Relaxed structures from a DFT study of these cases, among others:
- an antiparallel bilayer of SnS2 on H-MoTe2 in AbA BaC stacking; sites lettered from the bottom, anions in capitals, strained to a common lattice
- an antiparallel bilayer of SnS2 on H-MoTe2 in AbA CbA stacking; sites lettered from the bottom, anions in capitals, strained to a common lattice
- an antiparallel bilayer of SnS2 on H-MoTe2 midway between AbA BaC and AbA CbA stacking; sites lettered from the bottom, anions in capitals, strained to a common lattice
- an antiparallel bilayer of SnS2 on H-MoTe2 in AbA AcB stacking; sites lettered from the bottom, anions in capitals, strained to a common lattice
- an antiparallel bilayer of SnS2 on H-MoTe2 sliding from AbA BaC to AbA CbA stacking; sites lettered from the bottom, anions in capitals, strained to a common lattice
- an antiparallel bilayer of SnS2 on H-MoTe2 with its upper layer shifted 1/6 of the cell's long diagonal from AbA AcB stacking; sites lettered from the bottom, anions in capitals, strained to a common lattice
- an antiparallel bilayer of SnS2 on H-MoTe2 with its upper layer shifted 5/12 of the cell's long diagonal from AbA AcB stacking; sites lettered from the bottom, anions in capitals, strained to a common lattice
- an antiparallel bilayer of SnS2 on H-MoTe2 with its upper layer shifted 7/12 of the cell's long diagonal from AbA AcB stacking; sites lettered from the bottom, anions in capitals, strained to a common lattice

They can include metastable forms, forms that only their symmetry keeps from distorting, and reference structures, such as a clean host or a free molecule. Many lattices were held, and may come from another functional.

A free-standing sheet (1 Mo, 2 S, 1 Sn and 2 Te atoms), relaxed in r2SCAN+rVV10:
6
Lattice="3.1114 -1.7964 0 3.1114 1.7964 0 0 0 24" pbc="T T F"
Te 0 0 6.736
Mo 2.074 0 8.513
Te 0 0 10.292
S 0 0 14.285
Sn 4.149 0 15.776
S 2.074 0 17.265

A free-standing sheet (1 Mo, 2 S, 1 Sn and 2 Te atoms), relaxed in r2SCAN+rVV10 with the layers' lateral shift held:
6
Lattice="3.1114 -1.7964 0 3.1114 1.7964 0 0 0 24" pbc="T T F"
Te 0.004 0 6.884
Mo 2.075 0 8.662
Te 6.218 0 10.44
S 1.045 0 14.136
Sn 5.183 0 15.628
S 3.106 0 17.117

A free-standing sheet (1 Mo, 2 S, 1 Sn and 2 Te atoms), relaxed in r2SCAN+rVV10:
6
Lattice="3.1114 -1.7964 0 3.1114 1.7964 0 0 0 24" pbc="T T F"
Te 0 0 7.096
Mo 2.074 0 8.874
Te 0 0 10.651
S 2.074 0 13.923
Sn 0 0 15.417
S 4.149 0 16.905

A free-standing sheet (1 Mo, 2 S, 1 Sn and 2 Te atoms), relaxed in r2SCAN+rVV10 with the layers' lateral shift held:
6
Lattice="3.1114 -1.7964 0 3.1114 1.7964 0 0 0 24" pbc="T T F"
Te 6.22 0 7.056
Mo 2.074 0 8.834
Te 0.003 0 10.612
S 2.591 0 13.963
Sn 0.519 0 15.457
S 4.668 0 16.945

A free-standing sheet (1 Mo, 2 S, 1 Sn and 2 Te atoms), relaxed in r2SCAN+rVV10 with the layers' lateral shift held:
6
Lattice="3.1114 -1.7964 0 3.1114 1.7964 0 0 0 24" pbc="T T F"
Te 6.222 0 7.02
Mo 2.074 0 8.798
Te 0.001 0 10.576
S 3.115 0 13.999
Sn 1.036 0 15.492
S 5.183 0 16.981

A free-standing sheet (1 Mo, 2 S, 1 Sn and 2 Te atoms), relaxed in r2SCAN+rVV10 with the layers' lateral shift held:
6
Lattice="3.1114 -1.7964 0 3.1114 1.7964 0 0 0 24" pbc="T T F"
Te 0.001 0 7.042
Mo 2.074 0 8.821
Te 6.222 0 10.598
S 3.637 0 13.976
Sn 1.554 0 15.47
S 5.7 0 16.959

A free-standing sheet (1 Mo, 2 S, 1 Sn and 2 Te atoms), relaxed in r2SCAN+rVV10:
6
Lattice="3.1114 -1.7964 0 3.1114 1.7964 0 0 0 24" pbc="T T F"
Te 0 0 7.076
Mo 2.074 0 8.854
Te 0 0 10.632
S 4.149 0 13.942
Sn 2.074 0 15.437
S 0 0 16.926

A free-standing sheet (1 Mo, 2 S, 1 Sn and 2 Te atoms), relaxed in r2SCAN+rVV10 with the layers' lateral shift held:
6
Lattice="3.1114 -1.7964 0 3.1114 1.7964 0 0 0 24" pbc="T T F"
Te 6.219 0 6.879
Mo 2.074 0 8.657
Te 0.004 0 10.435
S 5.177 0 14.141
Sn 3.114 0 15.633
S 1.043 0 17.122

A free-standing sheet (1 Mo, 2 S, 1 Sn and 2 Te atoms), relaxed in rev-vdW-DF2:
6
Lattice="3.1109 -1.7961 0 3.1109 1.7961 0 0 0 24" pbc="T T F"
Te 0 0 6.753
Mo 2.074 0 8.543
Te 0 0 10.336
S 0 0 14.212
Sn 4.148 0 15.733
S 2.074 0 17.248

A free-standing sheet (1 Mo, 2 S, 1 Sn and 2 Te atoms), relaxed in rev-vdW-DF2 with the layers' lateral shift held:
6
Lattice="3.1109 -1.7961 0 3.1109 1.7961 0 0 0 24" pbc="T T F"
Te 0.005 0 6.902
Mo 2.075 0 8.693
Te 6.217 0 10.485
S 1.047 0 14.063
Sn 5.181 0 15.585
S 3.105 0 17.099

A free-standing sheet (1 Mo, 2 S, 1 Sn and 2 Te atoms), relaxed in rev-vdW-DF2:
6
Lattice="3.1109 -1.7961 0 3.1109 1.7961 0 0 0 24" pbc="T T F"
Te 0 0 7.13
Mo 2.074 0 8.921
Te 0 0 10.712
S 2.074 0 13.833
Sn 0 0 15.359
S 4.148 0 16.872

A free-standing sheet (1 Mo, 2 S, 1 Sn and 2 Te atoms), relaxed in rev-vdW-DF2 with the layers' lateral shift held:
6
Lattice="3.1109 -1.7961 0 3.1109 1.7961 0 0 0 24" pbc="T T F"
Te 6.219 0 7.087
Mo 2.074 0 8.878
Te 0.003 0 10.669
S 2.591 0 13.877
Sn 0.519 0 15.401
S 4.667 0 16.915

A free-standing sheet (1 Mo, 2 S, 1 Sn and 2 Te atoms), relaxed in rev-vdW-DF2 with the layers' lateral shift held:
6
Lattice="3.1109 -1.7961 0 3.1109 1.7961 0 0 0 24" pbc="T T F"
Te 6.221 0 7.05
Mo 2.074 0 8.842
Te 0.001 0 10.633
S 3.117 0 13.912
Sn 1.036 0 15.437
S 5.18 0 16.952

A free-standing sheet (1 Mo, 2 S, 1 Sn and 2 Te atoms), relaxed in rev-vdW-DF2 with the layers' lateral shift held:
6
Lattice="3.1109 -1.7961 0 3.1109 1.7961 0 0 0 24" pbc="T T F"
Te 0.001 0 7.082
Mo 2.074 0 8.874
Te 6.22 0 10.665
S 3.64 0 13.879
Sn 1.552 0 15.405
S 5.696 0 16.92

A free-standing sheet (1 Mo, 2 S, 1 Sn and 2 Te atoms), relaxed in rev-vdW-DF2:
6
Lattice="3.1109 -1.7961 0 3.1109 1.7961 0 0 0 24" pbc="T T F"
Te 0 0 7.123
Mo 2.074 0 8.916
Te 0 0 10.706
S 4.148 0 13.837
Sn 2.074 0 15.364
S 0 0 16.88

A free-standing sheet (1 Mo, 2 S, 1 Sn and 2 Te atoms), relaxed in rev-vdW-DF2 with the layers' lateral shift held:
6
Lattice="3.1109 -1.7961 0 3.1109 1.7961 0 0 0 24" pbc="T T F"
Te 6.218 0 6.9
Mo 2.074 0 8.691
Te 0.004 0 10.483
S 5.172 0 14.064
Sn 3.115 0 15.587
S 1.046 0 17.102

A free-standing sheet (1 Mo, 2 S, 1 Sn and 2 Te atoms), relaxed in optB86b-vdW:
6
Lattice="3.1064 -1.7935 0 3.1064 1.7935 0 0 0 24" pbc="T T F"
Te 0 0 6.752
Mo 2.071 0 8.543
Te 0 0 10.337
S 0 0 14.213
Sn 4.142 0 15.734
S 2.071 0 17.249

A free-standing sheet (1 Mo, 2 S, 1 Sn and 2 Te atoms), relaxed in optB86b-vdW with the layers' lateral shift held:
6
Lattice="3.1064 -1.7935 0 3.1064 1.7935 0 0 0 24" pbc="T T F"
Te 0.004 0 6.897
Mo 2.072 0 8.689
Te 6.208 0 10.482
S 1.045 0 14.067
Sn 5.174 0 15.589
S 3.1 0 17.104

A free-standing sheet (1 Mo, 2 S, 1 Sn and 2 Te atoms), relaxed in optB86b-vdW:
6
Lattice="3.1064 -1.7935 0 3.1064 1.7935 0 0 0 24" pbc="T T F"
Te 0 0 7.123
Mo 2.071 0 8.915
Te 0 0 10.707
S 2.071 0 13.84
Sn 0 0 15.365
S 4.142 0 16.878

A free-standing sheet (1 Mo, 2 S, 1 Sn and 2 Te atoms), relaxed in optB86b-vdW with the layers' lateral shift held:
6
Lattice="3.1064 -1.7935 0 3.1064 1.7935 0 0 0 24" pbc="T T F"
Te 6.21 0 7.081
Mo 2.07 0 8.872
Te 0.003 0 10.665
S 2.587 0 13.883
Sn 0.519 0 15.407
S 4.66 0 16.921

A free-standing sheet (1 Mo, 2 S, 1 Sn and 2 Te atoms), relaxed in optB86b-vdW with the layers' lateral shift held:
6
Lattice="3.1064 -1.7935 0 3.1064 1.7935 0 0 0 24" pbc="T T F"
Te 6.212 0 7.044
Mo 2.071 0 8.836
Te 0.001 0 10.628
S 3.112 0 13.919
Sn 1.034 0 15.443
S 5.173 0 16.958

A free-standing sheet (1 Mo, 2 S, 1 Sn and 2 Te atoms), relaxed in optB86b-vdW with the layers' lateral shift held:
6
Lattice="3.1064 -1.7935 0 3.1064 1.7935 0 0 0 24" pbc="T T F"
Te 0.001 0 7.075
Mo 2.071 0 8.868
Te 6.211 0 10.66
S 3.634 0 13.886
Sn 1.55 0 15.411
S 5.688 0 16.927

A free-standing sheet (1 Mo, 2 S, 1 Sn and 2 Te atoms), relaxed in optB86b-vdW:
6
Lattice="3.1064 -1.7935 0 3.1064 1.7935 0 0 0 24" pbc="T T F"
Te 0 0 7.115
Mo 2.071 0 8.908
Te 0 0 10.699
S 4.142 0 13.846
Sn 2.071 0 15.372
S 0 0 16.888

A free-standing sheet (1 Mo, 2 S, 1 Sn and 2 Te atoms), relaxed in optB86b-vdW with the layers' lateral shift held:
6
Lattice="3.1064 -1.7935 0 3.1064 1.7935 0 0 0 24" pbc="T T F"
Te 6.209 0 6.895
Mo 2.071 0 8.687
Te 0.004 0 10.48
S 5.165 0 14.068
Sn 3.11 0 15.591
S 1.044 0 17.106

A free-standing sheet (1 Mo, 2 S, 1 Sn and 2 Te atoms), relaxed in LDA:
6
Lattice="3.0609 -1.7672 0 3.0609 1.7672 0 0 0 24" pbc="T T F"
Te 0 0 6.79
Mo 2.041 0 8.564
Te 0 0 10.34
S 0 0 14.203
Sn 4.081 0 15.71
S 2.041 0 17.211

A free-standing sheet (1 Mo, 2 S, 1 Sn and 2 Te atoms), relaxed in LDA with the layers' lateral shift held:
6
Lattice="3.0609 -1.7672 0 3.0609 1.7672 0 0 0 24" pbc="T T F"
Te 0.004 0 6.959
Mo 2.041 0 8.733
Te 6.118 0 10.509
S 1.028 0 14.033
Sn 5.099 0 15.541
S 3.056 0 17.042

A free-standing sheet (1 Mo, 2 S, 1 Sn and 2 Te atoms), relaxed in LDA:
6
Lattice="3.0609 -1.7672 0 3.0609 1.7672 0 0 0 24" pbc="T T F"
Te 0 0 7.233
Mo 2.041 0 9.007
Te 0 0 10.782
S 2.041 0 13.756
Sn 0 0 15.271
S 4.081 0 16.769

A free-standing sheet (1 Mo, 2 S, 1 Sn and 2 Te atoms), relaxed in LDA with the layers' lateral shift held:
6
Lattice="3.0609 -1.7672 0 3.0609 1.7672 0 0 0 24" pbc="T T F"
Te 6.118 0 7.183
Mo 2.04 0 8.957
Te 0.004 0 10.732
S 2.549 0 13.807
Sn 0.511 0 15.32
S 4.592 0 16.819

A free-standing sheet (1 Mo, 2 S, 1 Sn and 2 Te atoms), relaxed in LDA with the layers' lateral shift held:
6
Lattice="3.0609 -1.7672 0 3.0609 1.7672 0 0 0 24" pbc="T T F"
Te 6.12 0 7.136
Mo 2.04 0 8.911
Te 0.002 0 10.686
S 3.067 0 13.853
Sn 1.019 0 15.366
S 5.096 0 16.867

A free-standing sheet (1 Mo, 2 S, 1 Sn and 2 Te atoms), relaxed in LDA with the layers' lateral shift held:
6
Lattice="3.0609 -1.7672 0 3.0609 1.7672 0 0 0 24" pbc="T T F"
Te 0.001 0 7.174
Mo 2.041 0 8.949
Te 6.121 0 10.724
S 3.582 0 13.814
Sn 1.527 0 15.328
S 5.604 0 16.83

A free-standing sheet (1 Mo, 2 S, 1 Sn and 2 Te atoms), relaxed in LDA:
6
Lattice="3.0609 -1.7672 0 3.0609 1.7672 0 0 0 24" pbc="T T F"
Te 0 0 7.221
Mo 2.041 0 8.997
Te 0 0 10.772
S 4.081 0 13.765
Sn 2.041 0 15.281
S 0 0 16.782

A free-standing sheet (1 Mo, 2 S, 1 Sn and 2 Te atoms), relaxed in LDA with the layers' lateral shift held:
6
Lattice="3.0609 -1.7672 0 3.0609 1.7672 0 0 0 24" pbc="T T F"
Te 6.119 0 6.955
Mo 2.04 0 8.729
Te 0.003 0 10.504
S 5.091 0 14.037
Sn 3.064 0 15.546
S 1.028 0 17.047

A free-standing sheet (1 Mo, 2 S, 1 Sn and 2 Te atoms), relaxed in r2SCAN+rVV10 with the layers' lateral shift held:
6
Lattice="3.1114 -1.7964 0 3.1114 1.7964 0 0 0 24" pbc="T T F"
Te 3.111 1.792 6.961
Mo 2.074 -0.001 8.739
Te 3.112 -1.792 10.517
S 3.114 0.439 14.057
Sn 1.037 0.452 15.55
S 5.184 0.456 17.039
